Relaxed surfaces of BaCa11N6 (C2/m)

Miller indices refer to the conventional cell with roughly a = 32.2 Å, b = 7.4 Å, c = 7.3 Å, beta = 103.2°. A slab's termination, or an adsorbate's site, needn't be the most stable one. Unless it was free, the lattice is the bulk crystal's, which may come from another functional.

A (110) slab (4 Ba, 44 Ca and 24 N atoms), relaxed in r2SCAN+rVV10 with the first 29 atoms held:
72
Lattice="7.3469 0 0 -3.6909 16.0947 0 0 0 30.0062" pbc="T T F"
Ca 0.212 13.74 12.371
Ca 3.432 13.743 12.371
Ca 5.489 5.664 12.622
Ca 1.867 5.264 12.701
N 1.831 2.902 13.037
Ca 1.829 0.501 13.349
Ca 5.518 0.232 13.412
Ca -0.32 8.311 13.645
Ba 3.618 8.398 13.624
N 3.692 5.755 14.244
N 0.023 5.942 14.2
N 1.825 14.037 14.2
Ca 3.459 3.425 14.791
Ca 0.223 3.489 14.776
Ca 1.789 11.772 14.95
Ca -1.833 11.378 15.056
N -1.845 8.887 15.397
Ca 5.489 6.395 15.738
Ca 1.867 6.001 15.845
Ca 0.197 14.349 16.004
Ca 3.433 14.284 16.019
N 1.831 3.736 16.594
N 3.633 11.831 16.594
N -0.036 12.018 16.55
Ca 3.976 9.462 17.15
Ba 0.039 9.375 17.17
Ca 5.518 1.178 17.446
Ca 1.829 1.447 17.383
N 1.825 14.871 17.757
Ca 5.129 5.47 7.858
Ca -2.04 9.753 8.023
Ca 1.6 3.366 8.226
N 5.401 7.506 8.405
Ca 0.071 12.583 8.946
Ca 3.591 12.482 9.161
N -0.251 10.438 9.469
Ba 0.147 7.753 9.614
N 3.723 10.261 9.732
N 1.781 1.996 9.793
Ca 3.948 7.851 10.099
Ca -1.867 15.896 10.204
Ca 1.816 15.598 10.294
N 1.797 13.198 10.475
Ca 1.706 10.718 10.802
Ca -1.801 10.364 11.18
Ca 0.182 2.366 11.321
Ca 3.435 2.398 11.26
N 3.605 16.046 11.805
N 0.022 16.062 11.794
N 5.487 7.99 11.909
Ca 1.812 12.486 18.099
Ca -1.881 12.084 18.222
Ca 0.213 4.008 18.437
Ca 3.485 3.999 18.41
N 0.029 1.685 19.021
N 3.64 1.698 18.994
N -1.847 9.83 19.027
Ca 0.154 15.403 19.422
Ca 2.051 6.957 19.511
Ca 5.555 7.379 19.458
Ca 3.436 15.387 19.482
N 1.862 4.579 20.235
Ca 1.828 2.229 20.511
N 0.184 7.639 20.531
Ca 5.505 1.8 20.633
Ca -0.12 9.822 20.628
N 3.82 7.296 20.875
N 1.762 15.629 20.996
Ba 3.77 9.65 21.266
Ca 0.187 5.654 21.576
Ca 3.638 5.282 21.698
Ca 1.62 13.936 22.198

A (11-2) slab (8 Ba, 88 Ca and 48 N atoms), relaxed in r2SCAN+rVV10 with the first 54 atoms held:
144
Lattice="16.4346 0 0 -4.9375 15.757 0 0 0 28.8557" pbc="T T F"
Ca 5.528 9.902 12.244
Ca -2.678 9.491 12.253
Ca 0.096 1.821 12.358
N 8.223 4.155 12.421
N 0.007 4.346 12.445
Ca -0.146 6.798 12.397
N 5.734 12.272 12.431
Ba 8.189 6.862 12.641
Ca 5.954 14.679 12.578
Ca -2.27 14.955 12.594
N 2.45 1.582 12.958
Ca 8.106 12.338 13.053
Ca 2.275 3.932 13.334
Ca 10.457 4.341 13.338
N 10.675 6.841 13.507
Ca 0.092 12.293 13.456
N -0.011 14.719 13.507
N 8.206 14.719 13.507
Ca 4.824 1.389 13.557
Ca 10.893 9.341 13.676
Ca 2.64 9.75 13.68
Ca 13.244 1.344 13.961
N 2.466 12.1 14.056
Ba 13.161 6.82 14.373
Ca 2.248 14.484 14.42
Ca 10.458 14.76 14.435
N 15.616 1.41 14.582
Ca 5.062 6.884 14.617
N 4.909 9.336 14.569
N 13.128 9.527 14.592
Ca 4.819 11.86 14.656
Ca -0.613 3.78 14.769
Ca 7.594 4.19 14.761
N 7.388 6.668 15.141
Ca -3.203 11.885 15.052
Ca 1.543 1.45 15.229
Ca 7.181 9.145 15.521
Ca -1.047 9.556 15.512
Ca 9.956 1.475 15.626
N 1.647 3.809 15.689
N 9.867 4 15.713
Ca 9.713 6.452 15.664
N -0.841 11.926 15.699
Ca -0.621 14.333 15.846
Ba 1.614 6.516 15.908
Ca 7.589 14.609 15.861
N 12.309 1.236 16.226
Ca 1.531 11.992 16.321
Ca 12.135 3.586 16.602
Ca 3.882 3.995 16.605
Ca 9.951 11.947 16.724
N 4.1 6.495 16.775
N 1.631 14.373 16.775
N 9.849 14.373 16.775
Ca 1.775 11.788 7.696
Ca 2.052 7.585 7.971
Ca 7.476 15.726 8.054
Ca 12.651 4.275 8.335
N 2.122 9.798 8.292
Ca 4.406 4.846 8.378
N 10.201 10.554 8.426
Ca 10.126 12.673 8.476
N 12.747 2.073 8.57
N 4.266 7.12 8.692
Ca 14.94 2.31 8.765
Ca 6.545 6.895 8.885
Ca 12.23 10.345 8.945
Ca 4.224 9.619 9.039
Ca 6.687 2.155 9.159
Ba -1.61 7.208 9.228
N 6.501 4.581 9.326
N 14.777 4.598 9.282
Ca -3.778 14.985 9.336
N 12.417 12.741 9.442
Ca 4.283 15.342 9.481
Ca -1.769 12.796 9.783
N 8.874 1.821 9.895
Ca 8.81 4.217 10.036
Ca 0.589 4.724 10.067
N 0.823 7.124 10.119
Ca 9.22 10.024 10.242
Ca 6.72 12.658 10.162
N 6.518 15.087 10.162
Ca 11.291 1.796 10.319
Ca 1.162 9.631 10.351
N -1.699 15.051 10.386
Ca 3.356 1.644 10.676
N 8.961 12.523 10.843
Ba 3.324 7.103 11.102
Ca 8.841 14.843 11.144
Ca 0.56 15.077 11.141
N 5.698 1.724 11.3
Ca 11.634 7.274 11.286
N 11.546 9.654 11.407
N 3.353 9.818 11.392
Ca 11.309 12.112 11.368
Ca 14.144 4.59 11.515
Ca 5.94 4.102 11.56
N 13.988 7.039 11.841
Ca 3.381 12.197 11.765
Ca 8.056 1.773 12.059
Ca 14.688 1.009 16.834
Ca 4.308 8.983 16.94
Ca 12.468 9.38 16.957
Ca 6.698 1.057 17.156
N 12.386 11.7 17.363
Ba 6.588 6.457 17.723
Ca -4.356 14.127 17.735
Ca 3.878 14.439 17.695
N 9.052 1.124 17.867
Ca -1.538 6.379 17.875
N -1.665 8.865 17.864
Ca 9.293 3.48 18.027
N 6.535 9.105 17.997
Ca -1.758 11.491 17.962
Ca 1.078 3.771 18.075
Ca 6.644 11.528 18.375
Ca 11.373 1.133 18.534
N 0.766 6.254 18.616
Ca 0.572 8.668 18.677
Ca 8.82 9.282 18.746
N 9.034 11.506 18.738
N 3.398 3.648 18.817
Ca 3.462 1.282 18.869
N 11.578 3.516 18.857
Ca 3.142 6.039 19.008
Ca 9.058 13.894 19.069
Ca 0.923 14.419 19.135
N 5.743 1.067 19.304
Ca 13.718 3.611 19.651
Ca 11.264 11.707 19.676
N 11.175 13.98 19.809
Ca 5.438 3.265 19.904
Ca 2.927 11.749 19.913
N 3.147 14.128 19.896
Ca 8.006 0.724 20.048
N 13.966 6.004 19.993
Ca -2.628 8.394 19.992
Ba 11.308 5.722 20.107
N 5.113 11.453 20.11
Ca 5.456 9.28 20.195
Ca 16.369 0.06 20.774
Ca 5.191 13.563 20.838
Ba -0.152 5.825 21.042
